Relaxed point defects in Se3Cd4S5Mg4 (P-4m2)

Each is one defect in a periodic cell, named by the atoms that it adds and removes. Nearby atoms may have rearranged, and its site needn't be the most stable one. Unless it was free, the lattice is the bulk crystal's, which may come from another functional.

Se in place of one Mg atom (Cd32Mg31S40Se25, charge -1, atomic moments summing to 0.6 μB), relaxed in r2SCAN:
128
Lattice="8.3233 8.3233 0 -8.3233 8.3233 0 0 0 23.2825" pbc="T T T"
Se 0.002 0.009 0.001
Se -4.159 4.173 0.005
Se -0.001 4.17 0.004
Se 4.167 4.17 0.007
Se -4.155 8.335 0.004
Se 0.001 8.338 0
Se 4.164 8.337 0.004
Se 0.004 12.492 0.001
Cd 0.013 2.088 1.626
Cd -4.151 6.254 1.63
Cd 0.009 6.254 1.622
Cd 4.172 6.254 1.629
Cd -4.146 10.412 1.634
Cd 0.01 10.414 1.628
Cd 4.168 10.415 1.633
Cd 0.014 14.574 1.625
Se -2.068 2.085 3.242
Se -6.232 6.258 3.249
Se -2.069 6.257 3.247
Se 2.087 6.26 3.244
Se 6.256 6.258 3.245
Se -6.232 10.412 3.246
Se -2.066 10.417 3.252
Se 2.086 10.42 3.251
Cd -2.054 4.167 4.863
Cd 2.082 4.175 4.866
Cd -6.233 8.337 4.882
Cd -2.064 8.336 4.878
Cd 2.084 8.338 4.877
Cd 6.257 8.336 4.88
Cd -2.061 12.503 4.873
Cd 2.08 12.504 4.879
S -4.142 4.153 6.318
S 0.012 4.164 6.348
S -4.147 8.336 6.344
S 4.169 8.334 6.338
S -4.154 12.491 6.322
S 0.012 0.016 6.356
S 0.01 8.325 6.357
S 0.008 12.506 6.36
Mg -4.119 6.229 7.633
Mg 0.016 2.09 7.695
Mg 0.009 6.237 7.691
Mg 4.153 6.242 7.65
Mg -4.147 10.426 7.662
Mg 0.013 10.415 7.67
Mg 4.184 10.412 7.666
Mg -0.004 14.592 7.699
S -6.193 6.223 8.929
S -2.072 2.096 8.982
S -2.078 6.238 8.974
S 2.097 6.239 8.972
S 6.21 6.248 8.957
S -6.214 10.423 8.984
S -2.069 10.41 8.971
S 2.1 10.404 8.97
Mg -6.101 8.322 10.244
Mg -2.051 8.318 10.297
Mg 2.077 8.312 10.297
Mg 6.22 8.36 10.33
Mg -2.078 12.502 10.3
Mg 2.1 12.49 10.298
Mg -2.015 4.159 10.376
Mg 2.052 4.172 10.38
S 0.08 16.22 11.333
S -4.162 4.172 11.63
S 0.016 4.265 11.633
S -4.103 8.326 11.637
S 0.012 8.34 11.62
S 4.133 8.321 11.641
S 0.014 12.421 11.606
S -4.134 12.495 11.626
Se -0.786 1.248 12.868
Mg 0.016 6.252 12.947
Mg 4.063 10.419 12.948
Mg -4.156 6.246 12.967
Mg 4.151 6.234 12.966
Mg -4.143 10.422 12.988
Mg -0.011 10.384 12.965
Mg 0.023 14.448 12.997
S -6.23 6.241 14.31
S -2.078 6.291 14.297
S 2.089 6.269 14.309
S -6.12 10.423 14.304
S -2.053 10.415 14.31
S 2.023 10.416 14.325
S -2.079 14.546 14.288
S 5.875 10.459 14.548
Mg 2.089 4.128 15.553
Mg -2.092 8.348 15.631
Mg 2.085 8.328 15.631
Mg 6.257 8.307 15.616
Mg -6.248 8.395 15.555
Mg -2.094 12.482 15.632
Mg 2.088 12.496 15.639
Mg -2.076 4.263 15.66
S 0.01 0.009 16.935
S 0.019 4.185 16.937
S 4.156 4.181 16.949
S -4.171 8.317 16.945
S -0.004 12.501 16.949
S -4.171 4.2 16.98
S -0.004 8.335 16.952
S 4.157 8.293 16.964
Cd -0.003 2.095 18.393
Cd 4.149 6.231 18.438
Cd -4.179 6.276 18.445
Cd 0.007 6.251 18.417
Cd -4.175 10.408 18.384
Cd -0.003 10.417 18.421
Cd 4.179 10.397 18.388
Cd -0.003 14.589 18.415
Se -2.077 2.097 20.036
Se 2.078 2.095 20.034
Se -2.077 6.259 20.046
Se -2.095 10.42 20.032
Se 2.094 10.418 20.028
Se -6.259 6.258 20.061
Se 2.072 6.253 20.063
Se 6.244 6.255 20.05
Cd -2.081 4.177 21.655
Cd 2.083 4.164 21.663
Cd -6.238 8.349 21.66
Cd -2.079 8.345 21.652
Cd 2.083 8.348 21.657
Cd 6.243 8.343 21.655
Cd -2.078 12.495 21.657
Cd 2.085 12.489 21.656

Se in place of one Cd atom (Cd31Mg32S40Se25, charge +1, atomic moments summing to 0.6 μB), loosely relaxed in r2SCAN:
128
Lattice="8.3233 8.3233 0 -8.3233 8.3233 0 0 0 23.2825" pbc="T T T"
Se -0.001 8.309 0.012
Se 0 12.461 0.002
Cd -4.169 10.425 1.52
Cd 4.17 10.424 1.519
Cd 0 6.164 1.554
Cd -4.168 6.252 1.638
Cd 4.165 6.252 1.638
Cd 0 10.389 1.647
Cd -0.001 14.592 1.552
Se 0.001 1.798 2.088
Se -2.061 6.253 3.223
Se 2.059 6.255 3.223
Se -2.145 10.413 3.223
Se 2.145 10.415 3.223
Se -2.057 14.584 3.226
Se 2.056 14.585 3.226
Se -2.086 2.107 3.361
Se 2.086 2.108 3.362
Cd -2.073 8.332 4.854
Cd 2.073 8.334 4.855
Cd -2.072 12.498 4.852
Cd 2.071 12.499 4.852
Cd -2.071 4.313 4.966
Cd 2.07 4.315 4.966
Cd -6.24 8.231 4.954
Cd 6.24 8.23 4.953
S 0 8.329 6.333
S -4.145 12.489 6.347
S -0.001 12.482 6.332
S 4.144 12.489 6.347
S -0.001 4.177 6.403
S -4.14 8.318 6.353
S 4.141 8.319 6.353
S -0.001 16.64 6.386
Mg 0 2.077 7.712
Mg -4.163 6.242 7.697
Mg 4.163 6.242 7.697
Mg 0 6.279 7.71
Mg -4.156 10.403 7.68
Mg 0 10.405 7.668
Mg 4.156 10.404 7.68
Mg 0 14.54 7.698
S -2.085 6.25 9.001
S 2.085 6.25 9.001
S -6.233 10.403 8.99
S -2.077 10.405 8.984
S 2.077 10.405 8.984
S 6.233 10.403 8.991
S -2.081 14.559 8.997
S 2.081 14.559 8.998
Mg -2.082 4.161 10.328
Mg 2.082 4.16 10.328
Mg -6.242 8.322 10.329
Mg -2.084 8.333 10.333
Mg 2.084 8.333 10.333
Mg 6.242 8.322 10.329
Mg -2.082 12.477 10.333
Mg 2.082 12.476 10.333
S 0 0.002 11.637
S 0 4.158 11.635
S -4.164 8.326 11.642
S 0 8.325 11.639
S 4.164 8.326 11.642
S -4.163 12.482 11.641
S 0 12.481 11.64
S 4.163 12.482 11.641
Mg 0 2.08 12.969
Mg -4.162 6.242 12.965
Mg 0 6.24 12.963
Mg 4.162 6.242 12.965
Mg -4.166 10.405 12.972
Mg 0 10.403 12.97
Mg 4.166 10.404 12.972
Mg 0 14.566 12.963
S -2.078 2.081 14.291
S 2.078 2.081 14.292
S -6.244 6.244 14.282
S -2.08 6.241 14.282
S 2.08 6.241 14.282
S 6.244 6.244 14.282
S -2.083 10.404 14.285
S 2.083 10.404 14.285
Mg -2.082 4.164 15.607
Mg 2.081 4.164 15.607
Mg -6.242 8.321 15.607
Mg -2.079 8.322 15.601
Mg 2.078 8.321 15.601
Mg 6.24 8.321 15.607
Mg -2.078 12.487 15.601
Mg 2.077 12.487 15.601
S -4.167 4.168 16.916
S 0 4.172 16.92
S 4.166 4.168 16.917
S -4.158 8.318 16.919
S -0.001 8.332 16.92
S 4.157 8.318 16.919
S -0.001 12.48 16.921
S -0.001 16.637 16.92
Cd 0 2.08 18.375
Cd -4.162 6.241 18.398
Cd 4.158 6.241 18.398
Cd -0.002 6.254 18.392
Cd -4.14 10.406 18.378
Cd -0.001 10.405 18.406
Cd 4.139 10.406 18.378
Cd -0.001 14.558 18.391
Se -2.09 2.097 19.984
Se 2.089 2.098 19.984
Se -2.078 6.262 20.025
Se 2.074 6.262 20.025
Se -2.082 10.406 20.033
Se 2.081 10.406 20.032
Se -2.08 14.552 20.02
Se 2.077 14.554 20.02
Cd -2.05 4.165 21.606
Cd 2.051 4.166 21.605
Cd -6.228 8.343 21.575
Cd 6.224 8.342 21.574
Cd -2.081 12.481 21.648
Cd 2.08 12.482 21.647
Cd -2.078 8.333 21.653
Cd 2.075 8.334 21.653
Se -0.003 0.025 23.207
Se 0.001 4.064 23.267
Se -4.135 4.201 23.256
Se 4.134 4.201 23.257
Se -4.187 8.313 23.266
Se 4.185 8.313 23.266

Mg in place of one S atom (Cd32Mg33S39Se24, charge +2), relaxed in r2SCAN:
128
Lattice="8.3233 8.3233 0 -8.3233 8.3233 0 0 0 23.2825" pbc="T T T"
Se -4.108 4.108 0.014
Se 4.216 4.215 0.014
Se 0.015 8.324 0.006
Cd -0.064 2.104 1.529
Cd -0.064 14.543 1.53
Cd -4.14 6.215 1.56
Cd 0.024 6.242 1.608
Cd 4.257 6.306 1.631
Cd 4.257 10.34 1.631
Cd -4.14 10.431 1.56
Cd 0.023 10.404 1.608
Se 2.054 2.134 3.196
Se -2.081 6.242 3.231
Se 2.134 6.243 3.218
Se -2.081 10.406 3.231
Se 2.134 10.404 3.218
Se 2.054 14.512 3.196
Se 6.325 6.371 3.318
Se 6.325 10.276 3.318
Cd -5.75 8.323 4.508
Cd -2.093 4.122 4.773
Cd 2.118 4.19 4.839
Cd -2.002 8.324 4.833
Cd 2.053 8.323 4.783
Cd -2.094 12.525 4.773
Cd 2.118 12.457 4.838
Cd 7.339 8.324 4.885
S -4.146 4.165 6.341
S -0.006 4.245 6.285
S -0.006 12.402 6.285
S -4.146 12.482 6.342
S -4.114 8.323 6.361
S 0.032 8.323 6.353
S 4.063 8.323 6.469
Mg 6.245 8.323 7.385
Mg 0.053 2.331 7.683
Mg -4.162 6.23 7.652
Mg 3.944 6.181 7.665
Mg -0.04 6.271 7.678
Mg -4.162 10.416 7.652
Mg -0.04 10.375 7.678
Mg 3.944 10.465 7.664
Mg 0.054 14.315 7.684
S 6.231 6.372 8.911
S 6.23 10.275 8.911
S -2.112 6.231 8.996
S -6.263 6.268 8.962
S -6.264 10.379 8.962
S -2.112 10.415 8.996
S 1.986 6.209 9.068
S 1.986 10.438 9.067
Mg -2.113 8.323 10.342
Mg 2.043 4.127 10.371
Mg -2.115 4.195 10.356
Mg -6.26 8.323 10.35
Mg 2.023 8.323 10.359
Mg -2.115 12.451 10.356
Mg 2.043 12.52 10.371
Mg 6.23 8.323 10.565
S -0.05 4.116 11.638
S 4.142 4.175 11.63
S -4.191 8.323 11.642
S -0.05 12.53 11.637
S 4.142 12.471 11.63
S -8.306 8.323 11.7
S -0.048 8.323 11.657
S 4.105 8.323 11.676
Mg -0.013 2.084 13.05
Mg -4.174 6.242 12.993
Mg -0.033 6.231 12.981
Mg 4.123 6.233 13.024
Mg -4.174 10.404 12.993
Mg -0.033 10.415 12.981
Mg 4.124 10.413 13.024
Mg -0.013 14.562 13.05
S 2.08 2.088 14.305
S -2.101 6.234 14.291
S 2.041 6.234 14.292
S 6.213 6.247 14.304
S -2.101 10.412 14.291
S 2.041 10.412 14.292
S 6.213 10.399 14.304
S 2.08 14.559 14.305
Mg -2.095 4.163 15.641
Mg 2.07 4.165 15.647
Mg -6.24 8.323 15.639
Mg -2.088 8.323 15.624
Mg 2.052 8.323 15.626
Mg -2.095 12.483 15.641
Mg 2.069 12.481 15.647
Mg 6.228 8.323 15.653
S 0 0 16.931
S -0.011 4.163 16.934
S 4.152 4.164 16.936
S -4.161 8.323 16.932
S -0.016 8.323 16.935
S 4.137 8.323 16.922
S -0.011 12.483 16.934
S 4.152 12.482 16.936
Cd 0.014 2.083 18.416
Cd -4.154 6.243 18.414
Cd 0 6.244 18.421
Cd 4.16 6.248 18.413
Cd -4.155 10.404 18.414
Cd 0 10.403 18.421
Cd 4.16 10.398 18.413
Cd 0.014 14.563 18.416
Se -2.074 2.087 20.017
Se 2.094 2.095 20.035
Se -6.229 6.228 20.035
Se 2.086 6.247 20.031
Se -2.079 6.252 20.035
Se -2.08 10.395 20.035
Se 2.085 10.4 20.031
Se -2.074 14.56 20.017
Cd -2.05 4.165 21.626
Cd 2.141 4.175 21.647
Cd -6.215 8.323 21.616
Cd 2.085 8.323 21.646
Cd 6.271 8.323 21.609
Cd -2.05 12.482 21.626
Cd 2.141 12.472 21.647
Cd -2.065 8.324 21.655
Se -8.301 8.323 23.25
Se 4.195 8.323 23.249
Se 0.036 4.189 23.253
Se -4.159 8.323 23.28
Se 0.036 12.458 23.253

Mg in place of one S atom (Cd32Mg33S39Se24, charge +4), relaxed in r2SCAN:
128
Lattice="8.3233 8.3233 0 -8.3233 8.3233 0 0 0 23.2825" pbc="T T T"
Se -4.152 8.323 0.006
Cd 0.024 2.053 1.466
Cd -4.127 6.206 1.534
Cd 4.192 6.171 1.468
Cd -4.126 10.44 1.534
Cd 4.192 10.475 1.468
Cd 0.024 14.593 1.466
Cd 0.019 6.232 1.553
Cd 0.019 10.414 1.553
Se 2.065 2.149 3.177
Se -2.044 2.201 3.18
Se 2.144 6.188 3.198
Se -2.064 6.253 3.222
Se -2.064 10.394 3.222
Se 2.144 10.458 3.198
Se -2.045 14.445 3.18
Se 2.064 14.498 3.178
Cd 5.49 8.324 4.107
Cd -5.628 8.324 4.377
Cd 1.774 8.323 4.573
Cd -2.044 8.323 4.817
Cd -2.105 4.23 4.857
Cd 2.076 4.156 4.853
Cd -2.105 12.417 4.857
Cd 2.076 12.491 4.852
S -4.173 4.199 6.344
S 0.015 8.323 6.344
S 4.178 8.323 6.342
S -4.172 12.448 6.344
S -0.009 4.231 6.363
S -4.133 8.323 6.355
S -0.009 12.416 6.363
Mg 3.977 6.125 7.635
Mg 6.197 8.323 7.552
Mg 3.977 10.522 7.635
Mg -4.151 6.253 7.66
Mg -0.008 6.304 7.68
Mg -0.008 10.343 7.679
Mg -4.151 10.394 7.66
Mg 0.087 2.834 8.27
Mg 0.087 13.813 8.269
S 6.231 6.387 8.931
S 6.231 10.259 8.931
S -2.088 6.249 8.989
S 2.047 6.226 9.047
S -2.088 10.398 8.989
S 2.047 10.421 9.047
S -6.16 6.24 9.082
S -6.16 10.407 9.083
Mg -6.198 8.323 10.442
Mg -2.087 8.323 10.372
Mg 2.064 8.323 10.391
Mg 2.186 4.184 10.451
Mg -2.146 4.357 10.496
Mg -2.146 12.29 10.497
Mg 2.186 12.463 10.451
Mg 6.244 8.323 10.67
S 0.001 4.1 11.542
S 0.001 12.547 11.542
S -0.01 8.323 11.641
S -8.273 8.323 11.706
S -4.13 8.323 11.698
S 4.116 8.323 11.721
S 4.187 4.191 11.757
S 4.188 12.456 11.757
Mg 0.009 6.234 12.979
Mg 0.009 10.413 12.979
Mg 0.021 2.089 13.054
Mg -4.149 6.264 13.081
Mg 4.163 6.265 13.12
Mg -4.149 10.383 13.08
Mg 4.162 10.382 13.12
Mg 0.021 14.558 13.054
S -2.051 2.074 14.316
S 2.086 2.092 14.317
S -2.041 6.223 14.285
S 2.05 6.229 14.3
S -2.041 10.423 14.285
S 2.05 10.418 14.3
S -2.051 14.573 14.317
S 2.086 14.555 14.317
Mg -2.044 8.323 15.619
Mg 2.057 8.323 15.638
Mg -2.059 4.162 15.66
Mg 2.082 4.165 15.671
Mg -6.233 8.324 15.653
Mg 6.269 8.323 15.673
Mg -2.059 12.484 15.66
Mg 2.082 12.482 15.671
S -4.148 4.161 16.921
S 0.009 4.165 16.95
S -8.301 8.323 16.938
S -4.131 8.323 16.894
S 0.004 8.323 16.935
S 4.156 8.323 16.898
S -4.148 12.486 16.921
S 0.009 12.482 16.95
Cd 0.02 2.077 18.411
Cd -4.133 6.25 18.387
Cd 4.166 6.248 18.39
Cd 0.014 6.252 18.416
Cd -4.133 10.397 18.387
Cd 0.013 10.395 18.417
Cd 4.166 10.399 18.389
Cd 0.021 14.57 18.411
Se -2.075 2.08 19.997
Se -6.213 6.249 19.999
Se -2.069 6.264 20.017
Se 2.1 6.258 20.017
Se -6.214 10.397 19.999
Se -2.069 10.382 20.018
Se 2.1 10.389 20.017
Se -2.075 14.567 19.997
Cd -2.042 4.166 21.568
Cd 2.073 4.159 21.57
Cd -6.181 8.323 21.588
Cd -2.071 8.323 21.638
Cd 2.096 8.323 21.626
Cd 6.22 8.323 21.574
Cd -2.042 12.48 21.568
Cd 2.073 12.487 21.57
Se -4.146 4.193 23.179
Se 0.014 4.17 23.239
Se -8.313 8.323 23.185
Se -4.146 12.454 23.179
Se 0.014 12.476 23.239
Se 0.022 8.323 23.275
Se 4.186 8.323 23.28

Mg in place of one S atom (Cd32Mg33S39Se24, charge +3, atomic moments summing to 0.3 μB), relaxed in r2SCAN:
128
Lattice="8.3233 8.3233 0 -8.3233 8.3233 0 0 0 23.2825" pbc="T T T"
Se -4.159 8.323 0.004
Se 0.013 8.323 -0.002
Cd 0.014 2.072 1.488
Cd 4.16 6.216 1.517
Cd 4.16 10.431 1.517
Cd 0.014 14.575 1.488
Cd -4.142 6.21 1.55
Cd 0.005 6.242 1.586
Cd -4.142 10.436 1.55
Cd 0.005 10.405 1.586
Se 2.06 2.143 3.195
Se -2.056 2.191 3.174
Se 2.118 6.22 3.221
Se -2.083 6.262 3.234
Se -2.083 10.385 3.234
Se 2.118 10.427 3.221
Se -2.056 14.455 3.174
Se 2.059 14.503 3.196
Cd -5.675 8.323 4.439
Cd 5.941 8.323 4.398
Cd 1.93 8.323 4.712
Cd -2.01 8.323 4.847
Cd -2.107 4.217 4.852
Cd 2.097 4.175 4.85
Cd -2.107 12.43 4.852
Cd 2.097 12.472 4.85
S -0.004 4.243 6.329
S -0.004 12.404 6.329
S -4.166 4.181 6.358
S -4.12 8.323 6.365
S 0.035 8.323 6.369
S 4.187 8.323 6.37
S -4.166 12.466 6.358
Mg 6.394 8.323 7.431
Mg -4.145 6.244 7.674
Mg 4.008 6.162 7.664
Mg -0.012 6.284 7.704
Mg -4.145 10.402 7.673
Mg -0.012 10.362 7.704
Mg 4.008 10.485 7.664
Mg 0.082 2.513 7.941
Mg 0.082 14.134 7.941
S -6.196 6.249 9.045
S -2.09 6.235 9.006
S 2.047 6.236 9.049
S 6.225 6.369 8.954
S 6.225 10.278 8.954
S -6.196 10.398 9.045
S -2.09 10.411 9.006
S 2.047 10.41 9.049
Mg -2.111 4.239 10.415
Mg 2.115 4.172 10.413
Mg -6.222 8.323 10.411
Mg -2.091 8.323 10.366
Mg 2.055 8.323 10.392
Mg -2.112 12.408 10.415
Mg 2.115 12.475 10.414
Mg 6.233 8.323 10.625
S -0.011 4.124 11.615
S -0.011 12.523 11.615
S 4.175 4.186 11.689
S -8.288 8.323 11.708
S -4.15 8.323 11.678
S -0.02 8.323 11.659
S 4.115 8.323 11.719
S 4.175 12.461 11.689
Mg -4.15 6.246 13.032
Mg -0.007 6.234 12.991
Mg -4.15 10.401 13.032
Mg -0.007 10.413 12.991
Mg 0.015 2.092 13.052
Mg 4.15 6.241 13.077
Mg 4.149 10.406 13.077
Mg 0.015 14.554 13.052
S -2.071 2.078 14.311
S -6.229 6.232 14.311
S -2.067 6.23 14.297
S 2.053 6.231 14.305
S -6.229 10.415 14.31
S -2.067 10.416 14.297
S 2.053 10.416 14.305
S -2.071 14.568 14.311
Mg -6.229 8.323 15.638
Mg -2.065 8.323 15.624
Mg 2.065 8.323 15.633
Mg -2.071 4.163 15.651
Mg 2.081 4.163 15.659
Mg 6.255 8.323 15.654
Mg -2.071 12.484 15.651
Mg 2.081 12.484 15.659
S -4.154 4.159 16.93
S 0.003 4.161 16.943
S -8.307 8.323 16.926
S -4.144 8.323 16.916
S -0.001 8.323 16.932
S 4.157 8.323 16.91
S -4.154 12.487 16.93
S 0.004 12.485 16.943
Cd 0.016 2.075 18.407
Cd -4.14 6.246 18.397
Cd 0.009 6.248 18.411
Cd 4.168 6.249 18.397
Cd -4.14 10.4 18.397
Cd 0.009 10.398 18.411
Cd 4.167 10.398 18.397
Cd 0.016 14.572 18.407
Se -2.073 2.082 20.005
Se -6.224 6.245 20.008
Se -2.071 6.259 20.022
Se 2.094 6.255 20.016
Se -6.224 10.401 20.008
Se -2.071 10.388 20.022
Se 2.094 10.392 20.016
Se -2.073 14.564 20.005
Cd -2.055 4.166 21.592
Cd 2.079 4.164 21.589
Cd -6.198 8.323 21.601
Cd -2.074 8.323 21.645
Cd 2.081 8.323 21.628
Cd 6.227 8.323 21.587
Cd -2.055 12.481 21.593
Cd 2.079 12.483 21.589
Se -4.151 4.169 23.214
Se 0.014 4.184 23.248
Se -8.316 8.323 23.21
Se -4.151 12.477 23.214
Se 0.014 12.463 23.248
Se 4.176 8.323 23.262

Mg in place of one Se atom (Cd32Mg33S40Se23, charge +2), relaxed in r2SCAN:
128
Lattice="8.3233 8.3233 0 -8.3233 8.3233 0 0 0 23.2825" pbc="T T T"
Se -4.193 8.323 0.037
Se 0.039 3.861 0.086
Se 0.01 8.325 0.115
Se 4.175 8.322 0.126
Se 0.04 12.786 0.085
Cd 0.257 1.475 1.393
Cd 0.258 15.172 1.392
Cd -0.011 6.061 1.583
Cd -0.011 10.588 1.583
Cd 4.059 5.982 1.719
Cd -4.18 6.224 1.677
Mg 6.178 8.323 1.669
Cd -4.18 10.422 1.677
Cd 4.057 10.662 1.716
Se -2.017 2.054 3.165
Se 2.051 2.069 3.239
Se -2.065 6.217 3.225
Se -2.066 10.429 3.226
Se -2.015 14.593 3.164
Se 2.051 14.579 3.239
Se 2.014 6.235 3.267
Se 2.014 10.413 3.267
Cd 2.033 4.148 4.887
Cd -2.105 4.21 4.921
Cd -6.193 8.323 4.892
Cd -2.065 8.323 4.854
Cd 2.065 8.324 4.903
Cd -2.105 12.437 4.921
Cd 2.032 12.5 4.887
Cd 6.228 8.323 4.968
S 4.132 4.167 6.33
S -8.304 8.324 6.339
S -4.126 8.324 6.346
S -0.011 8.324 6.349
S 4.132 12.48 6.329
S -0.03 4.146 6.353
S 4.138 8.323 6.361
S -0.03 12.501 6.354
Mg -0.007 2.067 7.693
Mg -4.162 6.243 7.68
Mg -0.008 6.241 7.686
Mg 4.151 6.235 7.692
Mg -4.163 10.404 7.681
Mg -0.008 10.406 7.686
Mg 4.152 10.412 7.692
Mg -0.007 14.58 7.693
S 2.08 2.079 8.983
S -6.243 6.245 8.983
S -2.086 6.237 8.988
S 2.072 6.239 8.988
S 6.234 6.246 8.988
S -2.086 10.411 8.988
S 2.073 10.408 8.988
S 6.234 10.401 8.988
Mg -2.078 4.159 10.325
Mg 2.081 4.157 10.322
Mg -6.237 8.323 10.322
Mg -2.081 8.324 10.317
Mg 2.078 8.323 10.321
Mg 6.238 8.323 10.329
Mg -2.078 12.489 10.325
Mg 2.081 12.49 10.322
S -4.16 4.162 11.637
S 0.004 4.159 11.642
S 4.163 4.162 11.637
S -8.32 8.324 11.637
S -4.158 8.323 11.639
S 0 8.324 11.635
S 4.158 8.324 11.641
S 0.004 12.488 11.642
Mg 0.012 2.077 12.959
Mg -4.148 6.242 12.956
Mg 0.01 6.245 12.955
Mg 4.164 6.24 12.957
Mg -4.148 10.405 12.956
Mg 0.01 10.403 12.955
Mg 4.164 10.407 12.957
Mg 0.012 14.57 12.959
S -2.074 2.084 14.284
S -6.227 6.243 14.291
S 2.088 6.246 14.294
S -2.067 6.25 14.291
S -6.227 10.404 14.291
S -2.067 10.397 14.291
S 2.088 10.401 14.295
S -2.074 14.563 14.285
Mg -2.057 4.167 15.584
Mg 2.09 4.163 15.591
Mg -6.195 8.324 15.59
Mg -2.056 8.323 15.608
Mg 2.089 8.323 15.604
Mg 6.235 8.324 15.574
Mg -2.058 12.48 15.584
Mg 2.09 12.485 15.591
S -4.142 4.168 16.912
S 0.014 4.177 16.937
S -8.31 8.324 16.877
S 4.172 8.323 16.944
S -4.142 12.479 16.912
S 0.013 12.47 16.937
S -4.129 8.324 16.959
S 0.021 8.324 16.956
Cd 0.023 2.057 18.323
Cd 0.023 14.59 18.323
Cd -4.089 6.221 18.39
Cd 0.024 6.247 18.419
Cd 4.171 6.22 18.365
Cd -4.089 10.426 18.391
Cd 0.023 10.4 18.419
Cd 4.171 10.427 18.364
Se -2.045 2.134 20.001
Se 2.088 2.141 19.981
Se -2.045 14.514 20.002
Se 2.088 14.505 19.98
Se -2.042 6.246 20.088
Se 2.121 6.23 20.069
Se -2.042 10.401 20.088
Se 2.121 10.416 20.069
Cd -5.796 8.322 21.313
Cd 5.757 8.324 21.311
Cd 1.898 8.323 21.607
Cd -1.98 4.165 21.695
Cd 2.046 4.158 21.691
Cd -2.038 8.324 21.716
Cd -1.98 12.483 21.695
Cd 2.046 12.488 21.691
Se -4.134 4.221 23.231
Se -4.134 12.425 23.231

Mg in place of one Se atom (Cd32Mg33S40Se23, charge +4), loosely relaxed in r2SCAN:
128
Lattice="8.3233 8.3233 0 -8.3233 8.3233 0 0 0 23.2825" pbc="T T T"
Se -4.174 8.324 -0.001
Se 4.288 8.323 0.091
Cd 3.941 5.994 1.608
Cd -0.007 6.249 1.584
Cd -4.125 6.252 1.622
Cd -4.127 10.396 1.621
Cd -0.009 10.395 1.585
Cd 3.937 10.652 1.606
Mg 6.037 8.325 1.858
Cd 0.115 2.723 2.048
Cd 0.116 13.924 2.046
Se -2.058 6.219 3.234
Se 6.184 6.273 3.228
Se -2.06 10.428 3.234
Se 6.182 10.378 3.231
Se 2.015 6.228 3.286
Se -6.135 6.27 3.329
Se -6.137 10.376 3.329
Se 2.014 10.418 3.286
Cd -2.06 8.324 4.89
Cd 2.057 8.323 4.938
Cd 2.131 4.166 4.969
Cd -6.222 8.323 5.029
Cd 2.13 12.481 4.969
Cd -2.074 4.345 5.065
Cd 6.26 8.323 5.145
Cd -2.074 12.305 5.062
S -4.146 4.148 6.407
S 0.032 4.149 6.368
S -8.289 8.324 6.429
S -4.112 8.323 6.37
S -0.007 8.324 6.36
S 4.125 8.323 6.384
S -4.144 12.5 6.407
S 0.032 12.498 6.368
Mg -4.148 6.256 7.748
Mg 0.019 6.252 7.73
Mg -4.149 10.391 7.748
Mg 0.019 10.396 7.73
Mg 0.013 2.099 7.771
Mg 4.169 6.251 7.767
Mg 4.169 10.395 7.767
Mg 0.012 14.548 7.771
S -2.071 2.078 9.013
S -6.226 6.243 9.009
S -2.062 6.238 8.994
S 2.086 6.243 9.009
S -6.226 10.405 9.01
S -2.062 10.409 8.994
S 2.086 10.404 9.009
S -2.071 14.569 9.013
Mg -2.068 8.324 10.337
Mg -2.072 4.167 10.351
Mg 2.09 4.163 10.354
Mg -6.23 8.324 10.354
Mg 2.085 8.323 10.354
Mg 6.252 8.323 10.362
Mg -2.073 12.481 10.351
Mg 2.09 12.484 10.354
S -4.152 4.163 11.639
S 0.008 4.162 11.639
S -8.312 8.323 11.638
S -4.146 8.324 11.633
S 0.005 8.324 11.634
S 4.167 8.323 11.641
S -4.153 12.483 11.639
S 0.008 12.485 11.639
Mg 0.01 2.08 12.948
Mg -4.148 6.245 12.949
Mg 0.008 6.247 12.947
Mg 4.165 6.24 12.95
Mg -4.148 10.402 12.949
Mg 0.009 10.4 12.947
Mg 4.165 10.407 12.95
Mg 0.01 14.567 12.948
S -2.073 2.085 14.264
S -6.232 6.243 14.266
S 2.086 6.248 14.273
S -2.068 6.254 14.271
S -6.232 10.404 14.266
S -2.067 10.393 14.271
S 2.086 10.399 14.273
S -2.073 14.562 14.264
Mg -2.06 4.17 15.537
Mg 2.08 4.162 15.541
Mg -6.212 8.323 15.54
Mg 6.231 8.323 15.528
Mg -2.06 12.477 15.537
Mg 2.08 12.484 15.541
Mg -2.064 8.323 15.573
Mg 2.082 8.323 15.563
S -8.32 8.324 16.845
S -4.15 4.174 16.857
S 0.009 4.178 16.897
S -4.151 8.323 16.908
S 0.015 8.323 16.92
S 4.171 8.323 16.901
S -4.15 12.473 16.857
S 0.009 12.469 16.897
Cd 0.016 2.063 18.248
Cd 0.016 14.584 18.248
Cd -4.121 6.224 18.305
Cd 0.017 6.245 18.346
Cd 4.173 6.212 18.27
Cd -4.121 10.423 18.305
Cd 0.017 10.402 18.346
Cd 4.173 10.435 18.27
Se 2.07 2.136 19.934
Se -2.052 2.16 19.943
Se -2.052 14.487 19.944
Se 2.069 14.511 19.934
Se 2.134 6.221 19.996
Se -2.067 6.271 20.004
Se -2.067 10.375 20.005
Se 2.134 10.426 19.996
Cd 5.718 8.323 21.132
Cd -5.713 8.324 21.209
Cd 1.926 8.323 21.471
Cd -2.105 4.204 21.571
Cd 2.085 4.152 21.588
Cd -2.047 8.323 21.634
Cd -2.104 12.443 21.572
Cd 2.086 12.495 21.587
Se -0.012 4.134 23.226
Se -4.166 4.243 23.212
Se -4.166 12.405 23.211
Se -0.011 12.509 23.225
Se 0.047 8.323 23.27
